Relaxed structures: P4/mmm MnGa(110) on P6/mmm Li3N(10-10)

1 cell of MnGa(110) on 2 of Li3N(10-10), with [1-10] along [0001]; the film is strained by −0.9% and −1.5% in the plane and +1.3% along its normal. The learned potential PET-MAD placed the film on the substrate, for up to three pairs of terminations. DFT then relaxed up to 6 Å on each side of the interface, with the rest of the substrate held and the rest of the film rigid, and the same atoms of each slab alone.

The interface (12 Ga, 48 Li, 12 Mn and 16 N atoms), relaxed in r2SCAN+rVV10:
88
Lattice="0 3.8532 0 -7.2212 0 0 0 0 48" pbc="T T F"
Li -7.218 1.922 6.539
Li -3.608 1.922 6.539
Li -5.412 3.852 7.54
Li -1.801 3.852 7.54
N -5.416 1.925 7.593
N -1.806 1.925 7.593
Li -3.614 1.924 8.629
Li -0.003 1.924 8.629
Li -5.422 1.928 9.651
Li -1.811 1.928 9.651
Li -3.61 0.002 10.693
Li 0.001 0.002 10.693
N -3.611 1.928 10.692
N -0.001 1.928 10.692
Li -5.416 1.927 11.718
Li -1.805 1.927 11.718
Li -3.611 1.927 12.76
Li 0 1.927 12.76
Li -5.416 0 13.802
Li -1.805 0 13.802
N -5.416 1.927 13.802
N -1.805 1.927 13.802
Li -3.611 1.927 14.845
Li 0 1.927 14.845
Li -5.416 1.927 15.887
Li -1.805 1.927 15.887
Li -3.611 0 16.929
Li 0 0 16.929
N -3.611 1.927 16.929
N 0 1.927 16.929
Li -5.416 1.927 17.971
Li -1.805 1.927 17.971
Li -3.611 1.927 19.014
Li 0 1.927 19.014
Li -5.416 0 20.056
Li -1.805 0 20.056
N -5.416 1.927 20.056
N -1.805 1.927 20.056
Li -3.611 1.927 21.098
Li 0 1.927 21.098
Li -5.416 1.927 22.141
Li -1.805 1.927 22.141
Li -3.611 0 23.183
Li 0 0 23.183
N -3.611 1.927 23.183
N 0 1.927 23.183
Li -5.416 1.927 24.225
Li -1.805 1.927 24.225
Li -3.611 1.927 25.267
Li 0 1.927 25.267
Li -5.471 0.066 26.101
Li -1.75 0.064 26.096
N -5.421 2.007 26.245
N -1.801 2.005 26.244
Li -0.003 2.369 27.447
Li -3.611 2.572 27.384
Li -1.92 1.442 28.155
Li -5.312 1.453 28.16
N -3.604 2.147 29.336
N -7.211 2.146 29.411
Li -7.213 0.257 29.756
Li -3.606 0.258 29.798
Li -1.803 2.447 29.944
Li -5.4 2.447 29.951
Mn -7.214 2.159 31.549
Mn -3.601 2.161 31.594
Ga -5.414 0.257 31.928
Ga -1.79 0.257 31.926
Ga -5.415 2.178 33.747
Ga -1.789 2.178 33.747
Mn -7.213 0.249 33.819
Mn -3.602 0.251 33.819
Ga -5.407 0.252 35.779
Ga -1.796 0.252 35.779
Mn -7.212 2.178 35.797
Mn -3.602 2.179 35.797
Mn -7.212 0.253 37.759
Mn -3.602 0.253 37.759
Ga -5.407 2.179 37.759
Ga -1.797 2.179 37.759
Ga -5.407 0.253 39.74
Ga -1.797 0.253 39.74
Mn -7.212 2.179 39.74
Mn -3.602 2.179 39.74
Mn -7.212 0.253 41.721
Mn -3.602 0.253 41.721
Ga -5.407 2.179 41.721
Ga -1.797 2.179 41.721

The strained slab of P4/mmm MnGa(110) alone (12 Ga and 12 Mn atoms), relaxed in r2SCAN+rVV10:
24
Lattice="0 3.8532 0 -7.2212 0 0 0 0 23.04" pbc="T T F"
Mn -7.211 2.258 6.513
Mn -3.6 2.258 6.513
Ga -5.405 0.331 6.567
Ga -1.795 0.331 6.567
Mn -7.21 0.331 8.58
Mn -3.6 0.331 8.58
Ga -5.405 2.257 8.551
Ga -1.795 2.257 8.551
Ga -5.405 0.331 10.542
Ga -1.794 0.331 10.542
Mn -7.21 2.257 10.564
Mn -3.6 2.257 10.564
Mn -7.21 0.33 12.511
Mn -3.599 0.33 12.511
Ga -5.405 2.257 12.511
Ga -1.794 2.257 12.511
Ga -5.405 0.33 14.491
Ga -1.794 0.33 14.491
Mn -7.21 2.257 14.491
Mn -3.599 2.257 14.491
Mn -7.21 0.33 16.473
Mn -3.599 0.33 16.473
Ga -5.405 2.257 16.473
Ga -1.794 2.257 16.473
